Relaxed surfaces of EuGd2BeO5 (Pnma)

Miller indices refer to the conventional cell with roughly a = 9.7 Å, b = 7.0 Å, c = 6.5 Å. A slab's termination, or an adsorbate's site, needn't be the most stable one. Unless it was free, the lattice is the bulk crystal's, which may come from another functional.

A (210) slab (12 Be, 12 Eu, 24 Gd and 60 O atoms, net moment 90.1 μB), relaxed in r2SCAN with the first 36 atoms held:
108
Lattice="6.4342 0 0 0 17.1517 0 0 0 26.2999" pbc="T T F"
Gd 2.764 3.782 11.676
Gd 0.453 12.358 11.676
O 4.176 5.948 11.909
O 5.476 14.524 11.909
Eu 5.823 1.598 12.004
Eu 3.829 10.173 12.004
O 1.949 8.447 12.056
O 1.269 17.023 12.056
O 3.299 1.416 12.278
O 1.05 5.685 12.306
O 6.352 9.992 12.278
O 2.168 14.261 12.306
Gd 5.981 7.532 12.489
Gd 3.67 16.108 12.489
O 5.166 3.742 12.687
O 4.486 12.317 12.687
Be 1.927 0.93 13.012
Be 1.29 9.506 13.012
Be 4.507 5.036 13.288
Be 5.144 13.612 13.288
O 1.269 2.225 13.613
O 1.949 10.801 13.613
Gd 2.764 7.011 13.811
Gd 0.453 15.587 13.811
O 5.385 0.282 13.993
O 3.135 4.551 14.022
O 4.267 8.858 13.993
O 0.082 13.126 14.022
O 5.166 6.096 14.244
O 4.486 14.672 14.244
Eu 0.611 4.369 14.296
Eu 2.606 12.945 14.296
O 2.259 0.019 14.391
O 0.959 8.595 14.391
Gd 3.67 2.185 14.624
Gd 5.981 10.761 14.624
Gd 0.376 6.804 7.777
Gd 2.841 15.38 7.777
Eu 3.729 4.195 7.893
Eu 5.923 12.771 7.893
O 4.169 0.048 8.066
O 2.006 2.496 8.07
O 5.483 8.624 8.066
O 1.211 11.072 8.07
Gd 6.161 1.183 8.241
O 5.965 3.43 8.199
Gd 3.491 9.759 8.241
O 3.687 12.006 8.199
O 1.875 8.267 8.438
O 1.342 16.843 8.438
Be 1.042 3.549 8.725
Be 2.175 12.125 8.725
O 4.702 6.16 8.891
O 4.95 14.736 8.891
O 1.45 5.124 8.979
O 1.767 13.7 8.979
Be 5.052 7.662 9.417
Be 4.599 16.238 9.417
Gd 2.809 1.181 9.674
Gd 0.408 9.757 9.674
O 4.05 3.208 10.064
O 5.601 11.784 10.064
O 5.497 0.15 10.179
O 6.421 7.379 10.243
O 4.154 8.726 10.179
O 3.23 15.955 10.243
Eu 2.487 6.926 10.365
Eu 0.73 15.502 10.365
O 0.983 2.89 10.471
Gd 5.871 4.771 10.516
O 2.234 11.466 10.471
Gd 3.781 13.347 10.516
Gd 0.563 1.196 15.784
O 5.451 3.077 15.829
Gd 2.654 9.771 15.784
O 4.201 11.653 15.829
Eu 5.704 7.616 15.935
Eu 3.948 16.192 15.935
O 0.937 5.817 16.12
O 3.204 7.163 16.057
O 2.28 14.393 16.12
O 0.013 15.739 16.057
O 2.384 2.759 16.236
O 0.833 11.335 16.236
Gd 3.625 4.786 16.626
Gd 6.026 13.362 16.626
Be 1.835 6.88 16.883
Be 1.382 15.456 16.883
O 4.985 0.843 17.321
O 4.667 9.419 17.321
O 1.485 8.382 17.409
O 1.733 16.958 17.409
Be 5.392 2.418 17.574
Be 4.259 10.994 17.574
O 5.092 6.276 17.862
O 4.559 14.851 17.862
O 0.469 2.537 18.1
Gd 0.273 4.784 18.059
O 2.748 11.113 18.1
Gd 2.944 13.359 18.059
O 4.428 3.471 18.23
O 2.266 5.919 18.234
O 5.223 12.047 18.23
O 0.951 14.494 18.234
Eu 2.705 1.772 18.407
Eu 0.512 10.348 18.407
Gd 3.593 7.738 18.523
Gd 6.058 16.314 18.523

A (212) slab (20 Be, 20 Eu, 40 Gd and 100 O atoms, net moment 147.9 μB), relaxed in r2SCAN with the first 69 atoms held:
180
Lattice="11.441 0 0 -3.6185 15.264 0 0 0 28.6586" pbc="T T F"
Be 0.242 0.921 12.001
O 4.497 0.944 12.061
O 0.048 2.476 12.132
Eu -0.185 8.595 12.112
Gd 8.506 10.665 12.125
Gd 2.935 2.745 12.197
Eu 0.185 4.815 12.209
O -0.048 10.934 12.19
Be -0.242 12.488 12.32
O 6.944 12.466 12.261
O 9.199 4.901 12.441
Be 3.796 8.737 12.494
O 4.342 7.266 12.589
Gd 5.547 14.672 12.639
O 7.099 3.498 12.717
Gd 2.275 10.926 12.827
O 4.07 12.664 12.793
O -1.742 12.711 12.92
O 2.404 5.156 13.127
O -3.57 15.094 13.115
Eu 5.218 5.167 13.157
Gd -0.683 14.933 13.341
O 6.885 9.061 13.366
O 0.938 12.908 13.449
Gd 8.506 7.036 13.474
Eu 6.223 1.538 13.658
O 9.037 1.549 13.688
O -0.048 6.875 13.699
O -1.876 9.258 13.895
O 3.752 9.305 14.022
Gd 5.547 11.043 13.988
O 4.342 3.207 14.098
Gd 2.275 7.297 14.176
O 3.48 14.703 14.226
Be 4.027 13.232 14.32
O 2.242 1.804 14.374
Be 8.065 9.481 14.494
Eu -0.185 1.89 14.606
Gd 8.506 3.96 14.618
O 0.878 9.503 14.554
O 7.871 11.035 14.625
O -0.048 4.229 14.683
Gd -0.683 11.304 14.69
Eu 8.008 13.374 14.702
Be -0.242 5.783 14.814
O 6.944 5.761 14.754
O 5.58 13.46 14.934
Be 3.796 2.032 14.988
O 4.342 0.561 15.082
Gd 5.547 7.967 15.132
O 3.48 12.057 15.21
Gd 2.275 4.221 15.32
O 4.07 5.959 15.286
O 9.699 6.006 15.413
O 7.871 8.389 15.609
O -1.214 13.715 15.62
Eu 1.599 13.726 15.65
Gd -0.683 8.228 15.834
O 6.885 2.356 15.859
O 0.938 6.203 15.942
Gd 8.506 0.331 15.967
O 11.393 0.17 16.193
Eu 2.605 10.097 16.151
O 5.418 10.108 16.181
O 9.565 2.553 16.389
O 3.752 2.6 16.515
Gd 5.547 4.338 16.481
O 0.724 11.766 16.591
Gd 2.275 0.592 16.67
O 10.673 1.809 7.967
Eu 8.804 3.199 8.091
O 6.224 3.717 8.22
O -1.001 7.068 8.536
O 3.197 5.137 8.62
Gd 0.841 5.469 8.729
Eu 6.279 14.968 8.661
Gd 5.509 5.64 8.858
O 1.712 7.585 9.013
O 7.494 7.056 9.068
Gd 8.977 8.83 9.13
O -2.426 15.123 9.091
O 7.053 12.828 9.335
O 8.145 1.468 9.357
Be 0.176 7.828 9.386
O -0.887 4.16 9.519
Gd 0.628 2.006 9.568
O 3.504 2.403 9.645
Be 7.792 11.543 9.563
O 5.857 0.126 9.699
Eu 3.478 0.15 9.659
Be 3.261 3.949 9.661
O 4.399 7.574 9.736
O -0.265 9.29 9.701
Gd 2.971 9.262 9.69
Eu 0.185 11.539 9.739
Gd 5.928 2.495 9.982
O 7.211 10.179 10
Be 7.449 0.259 10.095
O -2.198 11.626 10.104
Gd 9.18 5.942 10.172
O 7.832 4.08 10.35
O 4.512 14.103 10.312
O 1.819 4.141 10.471
Eu 5.142 11.913 10.54
O 0.211 6.598 10.7
O 2.353 11.657 10.724
O 4.54 4.51 10.776
O 10.554 0.506 10.854
Gd 2.911 6.34 10.917
Gd -2.855 13.804 10.862
Eu 6.235 8.212 11.058
O -0.052 13.545 11.126
O 8.983 8.229 11.273
Gd 9.054 2.412 11.466
Gd 2.339 13.999 11.512
O 1.826 0.732 11.555
O 4.441 9.877 11.598
O 7.43 0.776 11.686
Be 7.638 4.679 11.843
O 7.086 6.16 11.894
O 2.235 8.553 11.947
O 3.479 7.994 16.6
Be 3.958 6.505 16.795
O -1.364 10.346 16.862
Be 8.084 2.778 17.02
O 0.922 2.889 17.051
O 7.92 4.344 17.131
Gd -0.758 4.538 17.143
Eu 7.634 10.423 17.069
Gd 4.925 12.543 17.13
O 7.53 12.764 17.06
Eu 7.98 6.696 17.247
O 3.35 14.326 17.17
Be 7.517 14.336 17.31
O 5.538 6.687 17.385
O 0.833 9.11 17.464
Be 0.246 10.562 17.487
Gd 5.552 1.436 17.733
O 3.316 5.363 17.692
Gd -1.437 12.662 17.804
O 6.041 14.624 17.975
O -1.229 7.199 18.052
O 0.189 14.026 18.139
O 7.828 1.724 18.189
Eu 1.507 6.96 18.203
Gd 4.92 8.939 18.333
O 3.311 10.859 18.334
Gd 10.888 1.504 18.435
O -2.764 14.571 18.451
O 5.505 3.565 18.564
O 7.398 8.712 18.644
O 3.417 1.161 18.657
O 5.978 11.182 18.833
Eu 2.686 3.331 18.872
Gd 1.959 12.794 18.899
O 0.236 11.113 19.027
O 9.991 3.568 19.113
Be 0.435 15.16 19.151
Gd -1.444 9.499 19.265
O 0.462 5.161 19.379
O 8.709 11.439 19.373
O 3.318 7.761 19.467
O 4.261 12.906 19.53
Eu 7.672 3.746 19.615
Gd 4.768 6.086 19.633
Be 4.476 11.354 19.585
Gd 7.191 13.028 19.566
O 1.912 15.133 19.595
O 8.045 6.055 19.653
Eu 4.256 15.161 19.731
Be -0.041 3.751 19.753
O 0.738 2.478 19.891
Be 7.549 7.528 19.962
Gd 2.056 9.621 20.018
Gd -1.221 6.553 20.186
O 0.235 8.299 20.258
O 6.023 7.681 20.445
O 4.477 10.096 20.516
Gd 6.734 9.854 20.706
O 8.717 8.363 20.761

A (211) slab (16 Be, 16 Eu, 32 Gd and 80 O atoms, net moment 120 μB), relaxed in r2SCAN with the first 52 atoms held:
144
Lattice="9.6213 0 0 -1.0156 13.4549 0 0 0 28.6682" pbc="T T F"
O 0.369 9.418 11.866
Gd -0.822 11.613 11.852
Be 3.836 7.545 12.095
O 1.764 11.967 12.238
O 3.735 3.117 12.383
Gd 8.92 4.266 12.464
O 6.574 12.208 12.482
O 5.326 7.371 12.566
O 7.583 9.485 12.738
O 6.334 4.649 12.823
Gd 3.989 12.59 12.84
O 0.568 0.285 12.922
O 1.524 4.889 13.066
Be -0.549 9.312 13.21
O 2.919 7.438 13.439
Be 4.344 2.248 13.542
Gd 4.109 5.244 13.453
O 3.426 0.903 13.633
O 5.833 1.775 13.71
Eu 7.375 7.12 13.676
Gd 2.056 9.772 13.672
O 4.484 10.22 13.777
Eu 7.883 0.662 13.949
Gd 1.739 2.706 14.008
O 0.06 8.143 14.066
O -0.327 10.649 14.211
O 8.933 2.806 14.457
O 8.546 5.312 14.603
Gd 6.867 10.749 14.661
Eu 0.723 12.793 14.719
O 4.122 3.235 14.891
Gd 6.55 3.683 14.996
Eu 1.231 6.335 14.992
O 2.772 11.68 14.958
O 5.179 12.552 15.035
Be 4.262 11.207 15.126
O 5.687 6.016 15.229
Gd 4.496 8.211 15.216
Be 9.155 4.143 15.459
O 7.082 8.565 15.602
O 8.038 13.17 15.746
Gd 4.617 0.865 15.828
O 2.271 8.806 15.845
O 1.023 3.97 15.93
O 3.28 6.083 16.102
O 2.032 1.247 16.186
Gd -0.314 9.189 16.204
O 4.871 10.338 16.285
O 6.842 1.488 16.43
Be 4.77 5.91 16.573
Gd 9.428 1.842 16.816
O 8.237 4.037 16.802
Eu 0.767 6.069 7.927
O 7.415 9.859 7.869
Gd 6.968 4.164 8.228
O 7.512 12.534 8.177
Eu 0.122 13.055 8.243
Gd 4.149 1.283 8.301
O 3.648 9.545 8.288
Be 4.286 4.83 8.421
O 2.914 5.444 8.353
Gd 5.403 10.779 8.359
O 5.435 5.809 8.637
O 4.643 12.992 8.615
O 4.777 3.379 8.786
O 8.207 6.396 8.836
Be 7.955 11.14 8.77
O 7.504 2.064 8.913
Gd 3.737 7.577 9.143
O 2.154 1.939 9.189
O -0.171 10.928 9.319
O 1.214 7.815 9.424
Gd 8.219 8.677 9.425
O 2.188 12.867 9.433
Gd -0.079 2.615 9.596
O 5.985 8.25 9.903
Be 3.726 12.725 9.922
Eu 2.024 10.4 10.024
Gd 6.487 13.391 9.952
O 0.496 4.918 10.132
Be 8.697 5.619 10.11
O 7.048 10.981 10.142
O 7.626 4.366 10.322
O 0.224 0.294 10.424
Eu 2.64 4.063 10.508
O 4.212 11.443 10.668
Gd 6.174 6.221 10.772
O 4.935 0.556 10.986
O 3.688 6.116 11.187
O 3.221 8.689 11.237
Gd 2.552 0.657 11.313
Eu 6.008 2.696 11.289
O 8.535 6.505 11.511
Gd 1.172 7.233 11.561
Eu 5.562 9.801 11.62
O 8.148 1.83 11.7
Be -0.025 1.214 11.807
O 0.954 2.534 11.75
O 7.652 10.921 16.918
Be 8.631 12.241 16.861
Eu 3.044 3.654 17.048
O 0.458 11.624 16.968
Gd 7.434 6.222 17.108
O 0.071 6.95 17.157
O 5.385 4.766 17.431
Eu 2.598 10.759 17.38
Gd 6.053 12.798 17.355
O 4.918 7.339 17.481
O 3.671 12.899 17.682
Gd 2.432 7.234 17.896
O 4.394 2.012 18.001
Eu 5.966 9.392 18.16
O 8.381 13.161 18.244
O 0.98 9.089 18.347
O 1.557 2.473 18.526
O 8.11 8.537 18.537
Eu 6.582 3.055 18.645
Be -0.091 7.836 18.558
Gd 2.118 0.064 18.716
Be 4.879 0.73 18.746
O 2.62 5.205 18.766
Gd 8.685 10.84 19.073
O 6.418 0.588 19.235
Gd 0.386 4.778 19.244
O 7.392 5.64 19.244
O 8.776 2.527 19.349
Gd 4.868 5.878 19.525
O 6.452 11.516 19.479
O 0.399 7.059 19.832
O 1.101 11.391 19.755
Be 0.65 2.315 19.898
O 3.829 10.076 19.882
O 3.171 7.646 20.031
O 3.963 0.463 20.053
Be 4.32 8.625 20.247
Gd 3.203 2.676 20.309
O 5.691 8.011 20.315
Eu 8.483 0.4 20.426
O 4.958 3.91 20.38
Gd 1.637 9.291 20.44
Gd 4.456 12.172 20.368
O 1.094 0.921 20.491
Eu 7.839 7.386 20.741
O 1.191 3.596 20.799
